Relaxed structures: amorphous Ta60Ir40

A learned potential made each cell by melting and quenching, and DFT then relaxed it at 0 K.

A cell of the glass, with its volume free (40 Ir and 60 Ta atoms), relaxed in r2SCAN:
100
Lattice="11.9311 0 0 0 11.9311 0 0 0 11.9311" pbc="T T T"
Ir 7.104 8.91 0.121
Ir 7.963 4.806 0.191
Ta 7.642 11.625 0.188
Ta 4.141 1.186 0.346
Ir 0.563 9.937 0.484
Ir 10.076 6.344 0.613
Ir 3.233 6.312 0.668
Ir 11.13 2.581 0.798
Ta 6.998 2.516 1.137
Ta 0.234 4.995 1.193
Ta 4.909 10.544 1.177
Ir 9.529 10.116 1.47
Ta 9.34 1.002 1.801
Ir 2.864 3.986 1.905
Ta 5.152 7.786 1.899
Ir 2.43 11.397 1.868
Ta 11.289 8.142 1.972
Ta 8.198 7.173 2.197
Ta 2.377 8.804 2.185
Ta 1.429 1.941 2.275
Ta 9.427 4.102 2.346
Ta 6.479 5.044 2.454
Ir 6.383 0.397 2.594
Ta 7.267 9.799 2.744
Ta 11.729 10.971 2.843
Ta 4.91 2.846 2.879
Ir 1.36 6.544 2.91
Ta 3.743 5.821 3.598
Ir 10.643 6.14 3.591
Ir 4.639 10.021 3.7
Ta 3.741 0.57 3.849
Ir 0.419 3.932 3.848
Ta 10.762 1.874 3.965
Ta 7.741 2.628 4.045
Ir 8.978 11.633 4.013
Ta 6.207 7.278 4.34
Ta 9.341 8.836 4.511
Ir 1.977 10.476 4.548
Ta 0.229 8.48 4.583
Ir 3.161 8.034 4.746
Ir 1.254 1.124 4.785
Ir 5.658 4.568 4.91
Ta 8.224 5.662 4.884
Ta 2.812 3.485 5.01
Ta 6.603 11.861 5.143
Ir 6.684 9.414 5.52
Ta 11.202 11.326 5.51
Ir 5.258 1.999 5.563
Ta 10.186 4.059 5.651
Ta 0.904 5.745 5.726
Ta 9.141 1.333 6.269
Ir 10.363 6.822 6.271
Ta 4.092 10.783 6.358
Ir 3.384 5.736 6.493
Ir 7.519 3.458 6.703
Ta 4.805 8.021 6.85
Ir 8.685 10.758 6.755
Ta 0.033 2.136 6.879
Ta 1.643 8.501 6.869
Ta 3.096 1.587 6.977
Ir 6.337 5.995 7.232
Ta 8.246 8.118 7.249
Ir 10.982 9.363 7.235
Ta 1.474 11.243 7.265
Ta 4.865 3.851 7.436
Ir 11.47 4.793 7.948
Ta 6.252 1.358 8.031
Ta 8.747 5.572 8.046
Ta 6.352 10.326 7.957
Ta 1.995 3.998 8.236
Ta 10.709 11.87 8.364
Ta 9.433 2.837 8.467
Ir 1.73 6.663 8.573
Ir 4.042 0.026 8.873
Ta 11.134 7.466 8.905
Ta 3.499 9.245 8.88
Ir 8.237 0.219 9.317
Ta 1.669 1.022 9.444
Ta 6.203 7.976 9.405
Ta 4.151 5.967 9.503
Ir 3.958 2.739 9.577
Ir 0.436 10.059 9.598
Ta 6.834 4.134 9.732
Ta 8.702 9.641 9.801
Ir 11.608 2.486 9.98
Ir 8.632 6.916 10.282
Ta 10.132 4.685 10.505
Ta 5.711 10.796 10.468
Ir 0.725 5.289 10.595
Ir 6.245 1.667 10.667
Ta 1.61 7.763 11.043
Ta 8.943 2.145 11.149
Ir 10.615 8.563 11.205
Ta 2.718 10.64 11.161
Ta 10.652 11.531 11.228
Ta 1.96 3.238 11.343
Ir 4.257 8.483 11.355
Ta 6.113 6.427 11.662
Ir 1.028 0.716 11.923
Ta 4.758 4.007 11.926

A cell of the glass, with its volume free (40 Ir and 60 Ta atoms), relaxed in r2SCAN:
100
Lattice="11.9173 0 0 0 11.9173 0 0 0 11.9173" pbc="T T T"
Ta 4.961 2.93 0.141
Ta 7.972 3.279 0.144
Ta 3.114 5.004 0.124
Ir 2.589 9.39 0.253
Ta 7.265 7.627 0.519
Ir 0.001 5.342 0.591
Ta 4.25 11.661 0.604
Ir 9.394 10.341 0.661
Ir 1.254 0.097 0.91
Ta 10.473 0.795 1.205
Ta 9.225 5.58 1.217
Ta 1.1 2.854 1.321
Ta 5.824 5.45 1.615
Ir 3.16 6.96 1.749
Ta 0.662 7.882 1.787
Ta 7.791 0.247 1.875
Ta 9.669 8.186 2.314
Ta 5.067 8.72 2.296
Ir 3.272 1.368 2.429
Ir 11.734 10.302 2.353
Ir 10.839 3.59 2.526
Ta 6.335 2.465 2.58
Ir 7.52 9.683 2.625
Ta 3.799 3.95 2.747
Ta 2.487 10.384 2.671
Ta 1.281 5.221 3.024
Ir 8.141 4.166 3.183
Ta 5.289 11.506 3.343
Ta 7.318 6.885 3.411
Ta 0.285 0.862 3.463
Ir 9.373 1.623 3.647
Ta 9.755 10.831 3.844
Ta 10.509 5.831 3.873
Ir 2.15 7.994 4.104
Ta 4.403 6.594 4.156
Ir 11.443 8.258 4.239
Ta 2.054 2.794 4.53
Ir 4.875 2.056 4.726
Ir 2.992 0.07 4.803
Ta 6.26 4.477 4.892
Ir 6.312 9.401 4.94
Ta 7.393 0.596 4.954
Ta 8.892 8.354 5.07
Ta 11.353 3.196 5.173
Ta 3.753 9.551 5.202
Ta 0.743 10.561 5.208
Ir 3.61 4.597 5.567
Ta 1.22 5.867 5.592
Ir 8.667 5.788 5.715
Ta 8.775 3.098 6.034
Ta 10.224 0.378 6.076
Ta 6.343 7.219 6.326
Ir 0.911 1.053 6.352
Ir 10.976 7.023 6.58
Ir 10.524 9.724 6.63
Ta 5.361 11.819 6.565
Ir 1.266 8.558 6.79
Ta 3.417 2.023 6.931
Ta 3.577 7.112 7.023
Ta 7.798 10.106 7.07
Ta 6.13 2.672 7.156
Ir 1.339 3.68 7.308
Ir 10.584 4.622 7.354
Ir 4.991 9.31 7.511
Ta 2.849 11.135 7.556
Ir 8.093 1.001 7.688
Ir 5.258 5.135 7.809
Ir 8.682 7.69 7.847
Ta 10.979 1.999 8.112
Ta 7.752 5.151 8.088
Ta 1.044 6.077 8.283
Ir 0.443 10.971 8.433
Ir 1.755 1.53 8.904
Ta 11.248 8.329 8.928
Ta 9.843 11.057 8.978
Ta 2.358 8.791 9.157
Ir 6.764 11.072 9.196
Ir 9.075 3.323 9.261
Ta 6.374 8.032 9.341
Ta 4.783 0.88 9.38
Ta 3.733 3.564 9.397
Ir 3.429 6.194 9.563
Ir 6.464 2.902 9.77
Ta 10.648 5.347 10.017
Ir 4.442 10.034 10.09
Ta 1.027 3.866 10.22
Ir 8.663 9.115 10.228
Ir 8.372 6.383 10.328
Ta 2.297 11.402 10.432
Ta 8.773 1.02 10.579
Ta 11.787 1.046 10.666
Ta 5.93 5.345 10.672
Ta 1.198 7.056 10.98
Ta 11.893 9.961 11.287
Ir 2.722 1.928 11.423
Ta 4.502 7.666 11.512
Ir 6.451 0.873 11.689
Ir 10.587 3.116 11.65
Ta 10.409 7.745 11.685
Ta 6.672 10.16 11.751

A cell of the glass, with its volume free (40 Ir and 60 Ta atoms), relaxed in r2SCAN:
100
Lattice="11.9332 0 0 0 11.9332 0 0 0 11.9332" pbc="T T T"
Ta 1.191 0.078 0.02
Ir 0.558 9.354 0.121
Ir 7.326 10.37 0.271
Ir 11.254 2.299 0.363
Ir 5.094 8.764 0.614
Ir 4.361 4.26 0.698
Ta 8.888 6.075 0.727
Ir 2.25 7.536 0.827
Ta 9.839 9.23 0.759
Ir 2.782 1.939 0.924
Ta 4.606 11.673 1.025
Ta 1.55 4.734 1.086
Ir 11.64 6.757 1.053
Ir 7.359 0.966 1.173
Ta 6.096 6.265 1.396
Ir 11.381 11.273 1.808
Ta 7.176 3.725 2.023
Ir 7.663 8.315 2.042
Ir 5.04 2.122 2.267
Ta 10.348 4.356 2.396
Ta 9.579 1.667 2.515
Ta 0.695 2.356 2.463
Ta 3.482 6.112 2.563
Ta 3.426 9.409 2.601
Ta 0.626 8.931 2.795
Ta 8.724 10.962 2.796
Ta 2.245 11.846 2.777
Ir 6.006 10.254 2.9
Ir 3.121 3.611 3.107
Ta 10.059 7.412 3.099
Ta 6.837 1.196 3.725
Ta 5.427 7.606 3.719
Ta 0.762 5.833 3.764
Ta 7.957 5.929 3.765
Ir 4.324 0.032 4.2
Ta 11.846 0.109 4.194
Ta 5.773 4.415 4.329
Ir 2.61 7.686 4.449
Ir 8.513 3.335 4.497
Ir 11.107 2.621 4.589
Ta 7.717 8.959 4.678
Ta 10.567 9.604 4.702
Ta 1.892 2.231 4.97
Ir 10.419 5.227 5.072
Ta 9.27 0.553 5.413
Ta 2.963 4.952 5.45
Ta 4.587 9.607 5.379
Ir 4.422 2.362 5.499
Ir 6.825 11.254 5.499
Ta 9.563 7.388 6.047
Ta 1.464 9.377 5.956
Ir 6.414 7.036 6.104
Ir 2.228 11.81 6.073
Ta 6.889 2.347 6.324
Ta 0.498 4.236 6.405
Ir 1.002 6.908 6.597
Ir 11.481 11.16 6.581
Ta 7.966 5.103 6.759
Ir 8.935 10.111 6.936
Ta 3.838 7.461 7.01
Ta 4.702 11.929 7.032
Ir 0.348 1.689 7.114
Ta 9.754 2.992 7.097
Ta 5.104 4.434 7.156
Ta 6.382 9.223 7.71
Ta 2.803 2.44 7.86
Ta 7.416 0.073 7.989
Ta 11.084 9.012 7.954
Ir 3.505 9.92 8.072
Ta 11.138 6.034 8.25
Ta 2.543 5.411 8.371
Ir 8.55 7.626 8.438
Ta 10.177 0.326 8.571
Ta 1.376 11.244 8.633
Ir 5.294 1.643 8.849
Ir 0.38 3.775 8.925
Ta 6.128 6.312 8.935
Ta 7.263 3.256 8.99
Ta 1.602 8.186 9.099
Ir 9.934 2.696 9.707
Ir 4.535 4.173 9.74
Ir 4.76 8.341 9.749
Ta 8.843 5.384 9.777
Ta 8.631 9.992 9.78
Ir 0.377 1.307 9.914
Ir 11.165 10.414 10.137
Ta 5.623 10.935 10.097
Ir 3.337 0.368 10.413
Ir 7.787 0.854 10.371
Ir 1.207 6.068 10.573
Ta 10.607 7.636 10.556
Ta 2.3 3.257 10.67
Ta 7.265 7.888 11.07
Ir 6.684 4.803 11.244
Ta 3.851 6.358 11.171
Ta 2.978 9.745 11.203
Ta 11.102 4.667 11.272
Ta 5.521 2.182 11.465
Ta 9.809 0.156 11.762
Ta 8.644 3.073 11.866

A cell of the glass, with its volume free (40 Ir and 60 Ta atoms), relaxed in r2SCAN:
100
Lattice="11.939 0 0 0 11.939 0 0 0 11.939" pbc="T T T"
Ta 5.668 3.365 0.004
Ir 11.89 11.759 0.033
Ta 8.589 8.581 0.074
Ta 3.235 1.246 0.411
Ir 10.177 2.084 0.359
Ir 11.4 7.518 0.528
Ir 5.997 9.308 0.57
Ta 11.52 4.596 0.703
Ir 8.369 4.162 0.886
Ta 6.444 6.521 0.855
Ta 2.207 6.737 1.013
Ta 2.513 3.812 1.248
Ta 7.506 1.8 1.484
Ta 10.641 9.952 1.617
Ta 9.333 6.4 1.71
Ir 7.82 10.712 1.768
Ta 2.072 10.949 1.846
Ta 0.354 1.748 1.854
Ir 4.371 5.38 1.989
Ta 5.249 11.814 2.088
Ta 4.183 8.732 2.19
Ir 4.951 2.572 2.385
Ir 1.154 8.572 2.668
Ta 10.154 3.636 2.818
Ta 6.999 4.482 3.039
Ta 0.192 6.013 3.044
Ta 9.435 0.826 3.13
Ta 7.658 8.282 3.219
Ta 2.634 1.407 3.26
Ir 10.55 8.101 3.407
Ir 11.917 11.458 3.364
Ir 1.189 3.672 3.508
Ir 5.599 6.674 3.806
Ta 2.847 6.68 3.965
Ir 3.978 10.737 3.985
Ir 6.979 1.829 4.137
Ir 9.154 10.364 4.078
Ir 9.222 5.796 4.21
Ta 3.906 3.959 4.373
Ta 6.711 11.193 4.521
Ta 11.492 1.776 4.764
Ta 4.514 1.225 5.172
Ir 11.327 4.539 5.235
Ta 5.101 8.62 5.198
Ir 2.091 9.111 5.194
Ta 8.818 3.314 5.3
Ta 1.797 11.62 5.348
Ta 0.022 7.413 5.537
Ir 9.068 8.151 5.72
Ta 11.071 10.183 5.721
Ir 1.89 2.371 5.849
Ta 7.22 6.052 5.787
Ta 1.818 5.008 6.084
Ta 9.314 0.454 6.231
Ta 4.516 5.869 6.339
Ta 6.262 3.492 6.389
Ir 9.847 5.932 6.841
Ta 7.565 9.899 6.845
Ta 4.26 10.569 6.867
Ta 6.237 0.611 7.155
Ta 2.63 7.73 7.214
Ir 0.154 0.71 7.32
Ta 10.829 3.1 7.36
Ta 3.909 3.211 7.446
Ir 2.902 0.665 7.668
Ta 0.939 10.069 7.709
Ir 8.344 2.227 7.798
Ir 5.36 7.993 7.755
Ir 10.714 8.222 7.956
Ta 0.129 5.797 8.123
Ir 10.229 10.889 8.234
Ta 8.382 4.666 8.303
Ta 7.962 7.406 8.282
Ta 1.255 3.019 8.612
Ir 2.936 5.509 8.736
Ta 5.648 5.343 9.003
Ta 7.945 0.043 9.199
Ir 6.089 2.768 9.19
Ir 3 10.067 9.191
Ir 1.126 7.861 9.501
Ta 5.915 10.001 9.471
Ta 4.598 0.68 9.653
Ta 10.755 1.152 9.669
Ir 8.634 9.401 9.65
Ta 1.668 0.214 10.066
Ir 10.67 3.967 10.058
Ta 10.384 6.707 10.25
Ta 3.35 3.22 10.286
Ir 6.332 7.585 10.411
Ta 3.678 7.842 10.404
Ta 11.241 9.656 10.492
Ta 8.31 2.625 10.58
Ta 1.228 5.426 10.71
Ir 8.13 5.634 10.699
Ir 0.845 2.575 11.255
Ir 4.147 5.518 11.302
Ir 6.405 0.325 11.462
Ta 3.984 10.626 11.63
Ta 9.097 11.628 11.701
Ir 1.768 9.16 11.921

A cell of the glass, with its volume free (40 Ir and 60 Ta atoms), relaxed in r2SCAN:
100
Lattice="11.9468 0 0 0 11.9468 0 0 0 11.9468" pbc="T T T"
Ir 10.894 11.38 0.047
Ta 8.138 11.463 0.102
Ir 1.486 0.01 0.177
Ta 9.865 2.016 0.196
Ta 1.726 6.035 0.367
Ta 9.51 6.501 0.359
Ir 7.309 1.923 0.723
Ir 2.956 3.741 0.825
Ta 1.031 9.243 0.802
Ta 5.619 10.536 0.856
Ta 3.642 1.119 0.98
Ta 3.734 7.886 1.146
Ta 0.759 2.442 1.201
Ta 10.043 9.107 1.225
Ir 10.57 4.256 1.667
Ta 4.91 5.333 1.721
Ta 7.703 4.528 1.818
Ir 3.202 10.399 1.807
Ta 6.805 7.514 2.013
Ir 5.241 2.716 2.243
Ta 11.899 6.881 2.251
Ir 7.912 9.855 2.316
Ta 10.071 11.783 2.436
Ir 6.594 0.313 2.736
Ir 8.958 2.046 2.882
Ta 1.154 11.782 2.873
Ta 2.203 5.298 3.217
Ir 11.678 9.552 3.165
Ir 2.491 2.439 3.256
Ta 9.428 6.988 3.258
Ta 4.12 0.342 3.623
Ir 4.463 7.001 3.602
Ta 5.425 9.764 3.827
Ta 11.633 2.325 3.979
Ta 2.599 8.774 3.969
Ta 9.301 4.209 4.22
Ir 4.446 4.186 4.261
Ir 11.721 5.136 4.283
Ta 6.912 5.726 4.362
Ta 6.73 2.734 4.526
Ta 8.163 11.209 4.525
Ir 7.587 8.364 4.69
Ir 10.894 11.791 4.914
Ir 0.196 7.693 5.013
Ir 1.93 0.612 5.282
Ir 6.139 0.255 5.626
Ta 9.932 9.219 5.555
Ta 1.856 3.399 5.722
Ir 3.096 5.972 5.682
Ta 9.234 1.804 5.792
Ta 0.709 10.197 5.778
Ta 3.757 10.71 5.96
Ta 9.782 6.536 6.13
Ta 4.847 7.878 6.102
Ta 4.241 2.016 6.183
Ta 11.02 3.768 6.424
Ta 5.284 4.732 6.615
Ta 8.226 4.331 6.778
Ir 2.216 8.406 6.825
Ta 6.631 9.756 6.778
Ta 0.861 5.923 6.862
Ir 7.275 6.783 6.918
Ta 11.86 1.121 7.13
Ir 6.926 2.189 7.364
Ta 8.392 11.761 7.629
Ir 10.985 10.651 7.783
Ir 2.51 1.39 7.997
Ir 8.79 8.883 7.959
Ta 2.972 4.221 8.189
Ta 11.669 8.143 8.249
Ta 5.225 0.149 8.276
Ir 3.671 6.685 8.26
Ta 1.946 10.851 8.27
Ir 4.307 9.506 8.402
Ir 10.679 5.316 8.54
Ir 0.611 3.307 8.612
Ta 9.784 2.698 8.844
Ta 6 7.515 8.972
Ir 4.822 2.705 9.057
Ta 6.631 4.591 9.12
Ta 8.797 6.688 9.374
Ir 1.188 5.957 9.53
Ta 6.855 10.358 9.749
Ir 9.657 0.244 9.829
Ta 7.45 1.666 9.923
Ta 2.381 8.181 10.131
Ir 0.571 10.065 10.223
Ta 9.845 9.45 10.253
Ta 2.598 2.297 10.529
Ir 11.939 1.625 10.619
Ta 3.93 5.672 10.673
Ta 3.451 10.832 10.742
Ir 5.331 0.618 10.993
Ta 8.591 4.177 11.037
Ta 11.522 4.38 10.958
Ir 4.99 8.666 11.037
Ir 11.566 7.548 11.177
Ta 6.622 6.175 11.494
Ta 5.535 3.416 11.588
Ir 7.721 8.652 11.613

A cell of the glass, with its volume free (40 Ir and 60 Ta atoms), relaxed in r2SCAN:
100
Lattice="11.9282 0 0 0 11.9282 0 0 0 11.9282" pbc="T T T"
Ir 9.427 3.433 0.036
Ta 5.537 9.22 0.044
Ta 11.922 4.829 0.089
Ta 9.691 7.253 0.074
Ta 0.96 7.964 0.385
Ta 3.555 4.509 0.734
Ta 6.848 2.979 0.812
Ir 5.965 11.886 0.819
Ir 2.836 9.642 0.886
Ta 8.242 10.068 1.116
Ir 11.456 2.067 1.204
Ir 3.249 0.27 1.333
Ir 7.1 7.431 1.419
Ir 10.907 9.337 1.495
Ta 3.898 7.399 1.618
Ta 1.933 2.47 1.773
Ir 5.993 5.13 2.047
Ir 11.202 6.584 2.047
Ta 0.692 11.414 2.192
Ta 8.824 5.172 2.252
Ir 9.854 11.865 2.355
Ta 4.73 2.322 2.516
Ir 1.921 5.937 2.511
Ir 9.272 2.576 2.662
Ta 7.356 0.709 2.79
Ta 5.925 9.418 2.82
Ta 9.124 8.048 3.049
Ta 11.792 4.319 3.098
Ta 0.986 8.534 3.196
Ta 3.148 10.302 3.534
Ir 5.219 11.816 3.922
Ir 2.67 0.925 4.006
Ta 11.851 1.71 3.983
Ta 6.922 3.518 4.048
Ir 2.291 3.603 4.142
Ta 4.354 5.152 4.078
Ir 3.781 7.783 4.083
Ir 10.591 10.084 4.086
Ta 6.74 6.784 4.284
Ta 7.91 10.185 4.543
Ir 10.293 6.074 4.619
Ta 9.331 0.787 4.965
Ta 9.688 3.618 5.07
Ta 1.566 6.197 5.145
Ta 0.762 11.249 5.157
Ta 4.683 2.466 5.367
Ir 0.011 8.301 5.661
Ir 0.227 3.963 5.916
Ta 9.284 8.099 5.932
Ta 5.341 9.591 5.889
Ta 2.407 9.108 6.038
Ta 6.734 0.282 6.065
Ta 2.045 2.043 6.439
Ta 3.692 11.771 6.362
Ta 4.333 6.994 6.486
Ir 7.666 2.699 6.618
Ir 2.959 4.605 6.762
Ta 5.758 4.601 6.847
Ir 6.927 7.602 6.792
Ta 10.105 10.725 6.755
Ta 11.255 1.421 6.905
Ta 8.445 5.37 6.979
Ta 11.162 6.202 7.238
Ir 1.145 11.558 7.664
Ir 10.153 3.462 7.901
Ta 7.723 9.915 7.917
Ta 5.414 1.921 8.065
Ta 11.899 9.188 8.115
Ta 1.971 7.105 8.167
Ir 3.128 9.822 8.368
Ir 5.495 11.275 8.391
Ta 8.505 0.649 8.528
Ta 9.308 7.72 8.744
Ta 0.606 4.441 8.816
Ir 4.257 6.072 8.919
Ir 3.096 0.947 8.99
Ta 3.276 3.559 9.143
Ta 6.897 6.017 9.115
Ta 5.391 8.639 9.078
Ir 11.024 11.855 9.223
Ta 7.928 3.213 9.558
Ta 9.824 5.173 9.871
Ta 11.757 7.133 9.965
Ta 10.949 2.286 10.196
Ir 5.508 3.897 10.31
Ir 1.169 9.959 10.312
Ir 6.49 1.236 10.389
Ir 3.239 8.176 10.508
Ta 9.929 9.784 10.461
Ir 7.353 10.745 10.607
Ir 7.539 8.055 10.655
Ta 4.026 11.023 10.676
Ir 2.177 5.792 10.806
Ir 1.519 2.982 10.966
Ta 1.47 0.435 11.291
Ta 5.215 6.374 11.391
Ta 4.188 1.955 11.567
Ir 7.71 5.4 11.636
Ta 8.796 0.891 11.856
Ir 11.096 11.503 11.906
